Relaxed structures from a DFT study of the (31-41) twin boundary in WC-type TaN

They can include metastable forms and reference structures, such as a clean host or a free molecule. Learned potentials proposed many of the starting structures, and made any amorphous part.

One form of the boundary (36 N and 36 Ta atoms), relaxed in r2SCAN:
72
Lattice="4.1164 0 0 -0.901 7.6384 0 0 0 25.8821" pbc="T T T"
N 3.533 2.619 0.294
Ta 3.499 0.39 0.423
N 1.517 4.559 0.998
Ta 1.474 2.337 1.088
N -0.503 6.488 1.698
Ta 3.573 4.28 1.791
N 2.484 0.785 2.348
Ta 1.558 6.192 2.522
N 0.461 2.749 3.023
Ta 0.419 0.51 3.131
Ta 2.522 2.468 3.803
N 2.584 4.677 3.779
N 0.565 6.55 4.488
Ta 0.502 4.353 4.575
N 3.481 0.946 5.051
Ta 2.645 6.328 5.371
Ta 1.443 0.696 5.743
N 1.491 2.798 5.724
Ta 3.479 2.629 6.564
N -0.387 7.074 7.13
N 1.74 5.332 7.832
Ta 1.7 7.463 7.978
N -0.347 3.344 8.484
Ta -0.328 5.51 8.462
Ta 1.719 3.599 9.21
N 1.757 1.368 9.263
N 2.836 7.091 9.847
Ta 3.786 1.678 9.918
N 0.725 5.123 10.481
Ta 0.765 7.371 10.644
N 2.746 3.202 11.172
Ta 2.784 5.419 11.281
N 0.651 1.267 11.892
Ta 0.692 3.485 11.973
N 1.779 6.963 12.568
Ta 2.714 1.554 12.685
N -0.318 5.019 13.235
Ta -0.283 7.248 13.364
N 1.698 3.079 13.939
Ta 1.741 5.301 14.029
N 3.718 1.15 14.639
Ta -0.358 3.358 14.732
N 0.731 6.853 15.289
Ta 1.658 1.447 15.464
N 2.754 4.889 15.964
Ta 2.796 7.128 16.072
N 0.631 2.961 16.72
Ta 0.694 5.171 16.744
N 2.65 1.089 17.429
Ta 2.713 3.285 17.516
N -0.266 6.692 17.993
Ta 0.57 1.31 18.312
N 1.725 4.84 18.665
Ta 1.773 6.942 18.684
Ta -0.264 5.009 19.505
N 3.602 0.565 20.071
N 1.476 2.306 20.773
Ta 1.516 0.175 20.919
Ta 3.543 2.128 21.403
N 3.563 4.294 21.425
Ta 1.497 4.039 22.152
N 1.458 6.27 22.204
N 0.379 0.547 22.788
Ta -0.57 5.96 22.859
N 2.491 2.515 23.422
Ta 2.45 0.268 23.585
N 0.469 4.436 24.113
Ta 0.431 2.219 24.223
N 2.564 6.372 24.833
Ta 2.524 4.154 24.914
N 1.436 0.676 25.51
Ta 0.502 6.085 25.626

One form of the boundary (38 N and 38 Ta atoms), relaxed in r2SCAN:
76
Lattice="4.1164 0 0 -0.901 7.6384 0 0 0 27.2296" pbc="T T T"
N 3.277 2.437 0.36
Ta 3.24 0.208 0.472
N 1.248 4.376 1.03
Ta 1.22 2.151 1.157
N 3.352 6.314 1.722
Ta 3.306 4.091 1.825
N 2.231 0.618 2.42
Ta 1.291 6.036 2.516
N 0.204 2.544 3.097
Ta 0.181 0.335 3.23
N 2.294 4.502 3.753
Ta 2.261 2.254 3.906
Ta 0.23 4.201 4.542
N 0.323 6.448 4.478
N 3.275 0.736 5.186
Ta 2.364 6.156 5.249
N 1.235 2.639 5.896
Ta 1.28 0.421 6.08
N 3.321 4.543 6.376
Ta 3.247 2.425 6.692
Ta 1.248 4.438 7.154
N -0.157 7.204 7.856
Ta 2.773 0.003 8.549
N 1.919 5.507 8.729
N -0.011 3.591 9.103
Ta -0.128 5.754 9.372
N 2.047 1.518 9.897
Ta 2.003 3.75 9.92
Ta -0.06 1.859 10.581
N 3.06 7.302 10.57
N 0.971 5.316 11.259
Ta 1.029 7.561 11.353
N 3.023 3.366 11.889
Ta 3.027 5.599 12.043
N 0.916 1.447 12.582
Ta 0.954 3.66 12.689
N 2.033 7.148 13.296
Ta 2.981 1.731 13.383
N -0.062 5.202 13.975
Ta -0.025 7.43 14.086
N 1.968 3.262 14.645
Ta 1.996 5.488 14.772
N -0.136 1.324 15.337
Ta -0.09 3.547 15.44
N 0.984 7.02 16.035
Ta 1.925 1.602 16.131
N 3.011 5.094 16.712
Ta 3.035 7.303 16.845
N 0.921 3.137 17.368
Ta 0.955 5.384 17.521
N 2.893 1.19 18.092
Ta 2.986 3.437 18.156
N -0.06 6.902 18.8
Ta 0.852 1.483 18.863
N 1.981 4.999 19.511
Ta 1.936 7.217 19.695
N -0.105 3.095 19.991
Ta -0.032 5.213 20.307
Ta 1.967 3.2 20.769
N 3.372 0.435 21.471
Ta 0.442 7.636 22.164
N 1.296 2.131 22.344
N 3.227 4.047 22.718
Ta 3.343 1.884 22.986
Ta 1.213 3.888 23.535
N 1.169 6.121 23.512
N 0.155 0.336 24.185
Ta 3.275 5.779 24.196
N 2.245 2.323 24.874
Ta 2.187 0.077 24.968
N 0.192 4.273 25.504
Ta 0.189 2.039 25.657
N 2.3 6.191 26.197
Ta 2.262 3.979 26.304
N 1.183 0.491 26.911
Ta 0.235 5.907 26.998

One form of the boundary (72 N and 72 Ta atoms), relaxed in r2SCAN:
144
Lattice="8.2328 0 0 3.2154 7.6384 0 0 0 25.8858" pbc="T T T"
N 2.602 1.533 0.267
N 6.716 1.532 0.263
Ta 5.779 6.946 0.378
Ta 9.897 6.942 0.381
N 4.692 3.467 0.959
N 8.815 3.466 0.957
Ta 0.548 1.251 1.069
Ta 4.657 1.253 1.058
N 2.677 5.393 1.643
N 6.787 5.402 1.637
Ta 2.636 3.178 1.782
Ta 6.757 3.188 1.759
N 8.884 7.347 2.294
N 4.776 7.355 2.315
Ta 4.731 5.112 2.446
Ta 8.846 5.107 2.451
N 3.662 1.668 3.039
N 7.787 1.652 2.995
Ta 6.825 7.065 3.103
Ta 10.943 7.053 3.095
N 1.621 3.588 3.714
N 5.734 3.605 3.681
Ta 1.584 1.373 3.844
Ta 5.734 1.37 3.781
N 3.715 5.486 4.435
N 7.84 5.525 4.423
Ta 7.771 3.304 4.578
Ta 3.729 3.274 4.656
N 9.945 7.384 4.911
N 5.84 7.387 4.953
Ta 5.78 5.243 5.185
Ta 9.868 5.271 5.192
N 8.534 1.77 5.679
Ta 7.94 7.291 5.725
Ta 3.767 7.255 5.766
N 3.491 2.41 6.523
Ta 1.501 2.803 7.033
Ta 5.413 2.863 7.088
N 5.599 0.742 7.248
N 1.514 0.611 7.358
N 2.747 6.441 7.665
N 6.858 6.44 7.709
Ta 7.703 0.961 7.921
Ta 3.527 0.914 7.982
N 8.958 4.372 8.432
N 4.799 4.361 8.467
Ta 4.761 6.577 8.515
Ta 8.898 6.615 8.454
N 6.724 2.524 9.067
Ta 6.836 4.702 9.114
N 2.609 2.508 9.157
Ta 2.698 4.703 9.156
N 0.505 0.533 9.825
N 4.65 0.522 9.825
Ta 4.699 2.769 9.92
Ta 8.817 2.769 9.887
N 9.907 6.213 10.448
N 5.795 6.205 10.453
Ta 2.581 0.811 10.617
Ta 6.698 0.811 10.591
N 3.683 4.293 11.148
N 7.802 4.293 11.127
Ta 7.839 6.503 11.247
Ta 3.717 6.505 11.26
N 5.708 2.359 11.847
N 1.581 2.359 11.854
Ta 5.753 4.578 11.94
Ta 9.864 4.578 11.945
N 3.612 0.407 12.531
N 7.723 0.411 12.531
Ta 3.645 2.639 12.647
Ta 7.763 2.642 12.644
N 4.732 6.106 13.206
N 8.846 6.106 13.21
Ta 1.552 0.696 13.324
Ta 5.669 0.692 13.321
N 2.633 4.172 13.9
N 6.756 4.171 13.901
Ta 6.791 6.385 14.001
Ta 10.9 6.387 14.012
N 4.661 2.236 14.58
N 8.771 2.246 14.586
Ta 4.691 4.45 14.702
Ta 8.812 4.46 14.725
N 2.564 0.291 15.237
N 6.673 0.283 15.257
Ta 2.603 2.531 15.394
Ta 6.718 2.526 15.389
N 3.661 5.986 15.938
Ta 0.505 0.585 16.038
Ta 4.623 0.574 16.046
N 7.786 5.97 15.982
N 5.714 4.033 16.624
N 9.827 4.05 16.657
Ta 5.714 6.269 16.724
Ta 9.864 6.266 16.787
N 3.608 2.114 17.366
N 7.733 2.152 17.378
Ta 3.677 4.334 17.521
Ta 7.719 4.364 17.599
N 1.503 0.255 17.854
N 5.609 0.251 17.896
Ta 1.581 2.367 18.135
Ta 5.668 2.396 18.128
N 2.914 5.868 18.622
Ta 3.508 0.347 18.668
Ta 7.682 0.383 18.709
N 7.957 5.229 19.466
Ta 6.035 4.775 20.031
Ta 9.947 4.836 19.976
N 5.849 6.897 20.191
N 9.934 7.027 20.301
N 8.702 1.198 20.608
N 4.591 1.198 20.651
Ta 3.745 6.677 20.864
Ta 7.921 6.724 20.925
Ta 2.55 1.023 21.397
N 2.491 3.266 21.375
N 6.649 3.277 21.41
Ta 6.688 1.062 21.458
N 4.724 5.115 22.01
Ta 4.612 2.937 22.057
Ta 8.751 2.936 22.099
N 8.84 5.131 22.1
Ta 2.631 4.869 22.83
N 6.798 7.116 22.768
N 10.943 7.105 22.768
Ta 6.749 4.869 22.863
N 1.541 1.426 23.391
N 5.653 1.433 23.396
Ta 4.75 6.827 23.534
Ta 8.868 6.827 23.56
N 3.646 3.345 24.07
N 7.765 3.345 24.091
Ta 3.609 1.135 24.19
Ta 7.731 1.133 24.203
N 5.74 5.28 24.79
N 9.867 5.279 24.797
Ta 1.585 3.06 24.888
Ta 5.695 3.06 24.883
N 3.725 7.228 25.474
N 7.837 7.231 25.474
Ta 3.685 4.997 25.587
Ta 7.803 4.999 25.59

One form of the boundary (38 N and 38 Ta atoms), relaxed in r2SCAN:
76
Lattice="4.1164 0 0 -0.901 7.6384 0 0 0 27.2305" pbc="T T T"
N 1.698 0.557 0.284
Ta 0.769 5.97 0.412
N 3.802 2.495 0.977
Ta 3.756 0.272 1.08
N 1.78 4.437 1.675
Ta 1.741 2.217 1.77
N -0.247 6.364 2.351
Ta -0.27 4.155 2.484
N 2.744 0.682 3.007
Ta 1.809 6.074 3.161
N 0.773 2.629 3.732
Ta 0.68 0.382 3.796
N 2.824 4.555 4.44
Ta 2.814 2.337 4.503
N 0.783 6.459 5.15
Ta 0.828 4.241 5.335
N 3.771 0.725 5.63
Ta 2.796 6.245 5.947
Ta 1.698 0.62 6.409
N 0.294 3.384 7.111
Ta 2.323 3.822 7.803
N 2.37 1.688 7.984
N -0.462 7.411 8.358
Ta 0.323 1.935 8.627
N 1.596 5.337 9.152
Ta 1.552 7.569 9.175
N 3.511 3.483 9.825
Ta -0.511 5.679 9.836
N 1.421 1.497 10.514
Ta 1.48 3.742 10.608
N 2.573 7.185 11.144
Ta 3.478 1.78 11.297
N 0.466 5.266 11.837
Ta 0.503 7.479 11.944
N 2.483 3.329 12.551
Ta 2.53 5.55 12.638
N 0.389 1.383 13.23
Ta 0.426 3.611 13.341
N 1.517 7.081 13.9
Ta 2.446 1.668 14.027
N -0.587 5.143 14.592
Ta -0.541 7.367 14.695
N 1.435 3.201 15.29
Ta 1.475 5.421 15.386
N 3.462 1.275 15.967
Ta 3.486 3.484 16.1
N 0.471 6.956 16.623
Ta 1.406 1.565 16.776
N 2.443 5.009 17.347
Ta 2.536 7.256 17.411
N 0.391 3.083 18.055
Ta 0.402 5.302 18.118
N 2.432 1.18 18.765
Ta 2.387 3.397 18.95
N -0.555 6.914 19.245
Ta 0.42 1.393 19.562
Ta 1.518 7.019 20.024
N 2.921 4.254 20.726
Ta 0.892 3.816 21.419
N 0.845 5.95 21.599
N 3.678 0.228 21.974
Ta 2.893 5.703 22.242
Ta 1.663 0.069 22.79
N 1.619 2.301 22.767
N -0.296 4.155 23.44
Ta 3.726 1.96 23.451
N 1.794 6.141 24.129
Ta 1.736 3.896 24.223
N 0.643 0.453 24.759
Ta -0.262 5.858 24.913
N 2.75 2.372 25.452
Ta 2.712 0.159 25.559
N 0.732 4.31 26.166
Ta 0.685 2.088 26.253
N 2.827 6.256 26.845
Ta 2.79 4.027 26.956

One form of the boundary (40 N and 40 Ta atoms), relaxed in r2SCAN:
80
Lattice="4.1164 0 0 -0.901 7.6384 0 0 0 28.567" pbc="T T T"
N 2.513 1.512 0.238
Ta 1.576 6.93 0.355
N 0.496 3.454 0.931
Ta 0.452 1.23 1.033
N 2.588 5.397 1.62
Ta 2.555 3.177 1.731
N 0.568 7.328 2.293
Ta 0.531 5.111 2.432
N 3.567 1.64 2.963
Ta 2.622 7.04 3.103
N 1.542 3.581 3.667
Ta 1.506 1.352 3.755
N -0.481 5.533 4.354
Ta 3.605 3.3 4.499
N 1.624 7.449 5.081
Ta 1.568 5.236 5.243
N 0.522 1.66 5.582
Ta -0.436 7.187 5.824
N 2.339 3.686 6.346
Ta 2.628 1.56 6.415
Ta 3.504 4.758 7.679
N 3.716 2.619 7.966
N 1.712 0.755 8.336
Ta 1.638 2.906 8.589
Ta 3.752 0.926 9.116
N 2.885 6.323 9.077
N 0.669 4.473 9.741
Ta 0.778 6.654 9.753
N 2.695 2.487 10.464
Ta 2.769 4.725 10.536
N 0.645 0.523 11.078
Ta 0.645 2.767 11.241
N 1.751 6.252 11.762
Ta 2.688 0.821 11.885
N -0.349 4.312 12.481
Ta -0.299 6.533 12.566
N 1.673 2.364 13.167
Ta 1.711 4.593 13.273
N 3.7 0.425 13.836
Ta 3.731 2.648 13.961
N 0.703 6.127 14.521
Ta 1.639 0.708 14.639
N 2.719 4.184 15.215
Ta 2.763 6.408 15.316
N 0.627 2.241 15.904
Ta 0.66 4.461 16.014
N 2.647 0.31 16.576
Ta 2.684 2.528 16.716
N -0.352 5.998 17.247
Ta 0.593 0.598 17.387
N 1.673 4.057 17.95
Ta 1.71 6.287 18.039
N 3.697 2.106 18.637
Ta -0.389 4.339 18.782
N 1.592 0.189 19.364
Ta 1.647 2.402 19.527
N 2.693 5.979 19.865
Ta 3.651 0.451 20.107
N 0.877 3.952 20.629
Ta 0.587 6.079 20.698
Ta -0.289 2.881 21.963
N -0.501 5.019 22.25
N 1.503 6.883 22.62
Ta 1.577 4.732 22.872
N 0.33 1.316 23.36
Ta -0.536 6.712 23.4
Ta 2.438 0.984 24.036
N 2.546 3.165 24.025
N 0.521 5.152 24.748
Ta 0.447 2.913 24.82
N 2.57 7.115 25.362
Ta 2.57 4.872 25.525
N 1.464 1.387 26.045
Ta 0.528 6.818 26.168
Ta 3.514 1.106 26.85
N 3.564 3.326 26.765
N 1.542 5.274 27.45
Ta 1.504 3.046 27.557
N -0.485 7.214 28.119
Ta -0.515 4.99 28.244

The cleaved cell (36 N and 36 Ta atoms, net moment 0.7 μB), relaxed in r2SCAN:
72
Lattice="4.1164 0 0 -0.901 7.6384 0 0 0 38.8821" pbc="T T F"
Ta 0.495 1.698 7.291
N -0.273 7.317 7.267
N 1.778 5.34 7.889
Ta 1.766 7.45 7.9
N -0.26 3.319 8.461
Ta -0.297 5.561 8.498
N 1.665 1.398 9.105
Ta 1.759 3.649 9.164
N 2.798 7.091 9.825
Ta 3.75 1.695 9.935
N 0.709 5.152 10.468
Ta 0.742 7.38 10.616
N 2.735 3.223 11.16
Ta 2.771 5.439 11.269
N 0.638 1.282 11.868
Ta 0.679 3.504 11.96
N 1.758 6.98 12.545
Ta 2.695 1.565 12.662
N -0.333 5.034 13.216
Ta -0.3 7.261 13.342
N 1.681 3.092 13.914
Ta 1.725 5.314 14.01
N 3.701 1.161 14.612
Ta -0.375 3.369 14.711
N 0.714 6.864 15.264
Ta 1.641 1.457 15.44
N 2.737 4.9 15.939
Ta 2.781 7.138 16.049
N 0.614 2.97 16.692
Ta 0.678 5.18 16.72
N 2.633 1.096 17.401
Ta 2.694 3.291 17.49
N -0.283 6.7 17.967
Ta 0.553 1.32 18.288
N 1.708 4.846 18.636
Ta 1.756 6.95 18.66
Ta -0.281 5.015 19.48
N 3.585 0.573 20.047
N 1.459 2.314 20.753
Ta 1.499 0.181 20.895
Ta 3.527 2.135 21.38
N 3.548 4.301 21.402
Ta 1.481 4.047 22.129
N 1.44 6.278 22.182
N 0.363 0.554 22.764
Ta -0.587 5.967 22.838
N 2.475 2.524 23.4
Ta 2.434 0.275 23.56
N 0.452 4.442 24.092
Ta 0.416 2.227 24.203
N 2.548 6.378 24.807
Ta 2.507 4.159 24.894
N 1.419 0.687 25.484
Ta 0.486 6.093 25.602
N 3.521 2.626 26.157
Ta 3.48 0.401 26.274
N 1.499 4.562 26.86
Ta 1.463 2.345 26.955
N -0.526 6.491 27.539
Ta 3.56 4.276 27.671
N 2.467 0.806 28.2
Ta 1.52 6.211 28.346
N 0.459 2.741 28.886
Ta 0.404 0.513 28.994
N 2.559 4.684 29.629
Ta 2.516 2.467 29.711
N 0.499 6.64 30.29
Ta 0.533 4.372 30.512
N 3.475 0.835 30.877
Ta 2.544 6.381 31.032
N 1.411 2.802 31.508
Ta 1.369 0.849 31.616

The cleaved cell (36 N and 36 Ta atoms, net moment 0.1 μB), relaxed in r2SCAN:
72
Lattice="4.1164 0 0 -0.901 7.6384 0 0 0 38.8821" pbc="T T F"
N -0.346 7.224 6.947
Ta 1.539 7.368 7.483
N 1.693 5.349 7.643
Ta -0.378 5.538 8.219
N -0.329 3.374 8.274
N 1.821 1.367 8.836
Ta 1.72 3.626 8.863
N 2.823 7.076 9.513
Ta 3.8 1.706 9.553
N 0.716 5.143 10.185
Ta 0.782 7.373 10.275
N 2.752 3.191 10.84
Ta 2.779 5.426 10.968
N 0.661 1.269 11.52
Ta 0.691 3.486 11.64
N 1.78 6.972 12.224
Ta 2.719 1.553 12.329
N -0.314 5.023 12.903
Ta -0.277 7.255 13.017
N 1.702 3.078 13.596
Ta 1.744 5.305 13.69
N 3.724 1.152 14.289
Ta -0.354 3.357 14.389
N 0.736 6.856 14.943
Ta 1.663 1.446 15.115
N 2.759 4.889 15.619
Ta 2.802 7.128 15.726
N 0.635 2.96 16.372
Ta 0.699 5.17 16.399
N 2.654 1.086 17.08
Ta 2.716 3.282 17.168
N -0.262 6.691 17.646
Ta 0.574 1.309 17.964
N 1.73 4.837 18.316
Ta 1.777 6.941 18.338
Ta -0.259 5.008 19.159
N 3.606 0.564 19.725
N 1.48 2.306 20.429
Ta 1.519 0.173 20.572
Ta 3.546 2.127 21.056
N 3.567 4.293 21.08
Ta 1.5 4.038 21.805
N 1.462 6.27 21.859
N 0.383 0.545 22.442
Ta -0.566 5.959 22.513
N 2.494 2.514 23.077
Ta 2.454 0.266 23.239
N 0.472 4.433 23.767
Ta 0.435 2.217 23.878
N 2.567 6.371 24.486
Ta 2.527 4.151 24.568
N 1.44 0.676 25.165
Ta 0.506 6.085 25.278
N 3.536 2.614 25.832
Ta 3.502 0.389 25.958
N 1.519 4.554 26.53
Ta 1.476 2.332 26.626
N -0.501 6.49 27.228
Ta 3.575 4.272 27.326
N 2.487 0.786 27.896
Ta 1.556 6.202 28.038
N 0.464 2.731 28.559
Ta 0.426 0.503 28.7
Ta 2.517 2.447 29.345
N 2.591 4.668 29.274
N 0.544 6.609 29.984
Ta 0.523 4.384 30.101
N 3.523 0.946 30.635
Ta 2.611 6.309 30.794
N 1.504 2.77 31.268
Ta 1.457 0.666 31.401
Ta 3.497 2.666 31.935
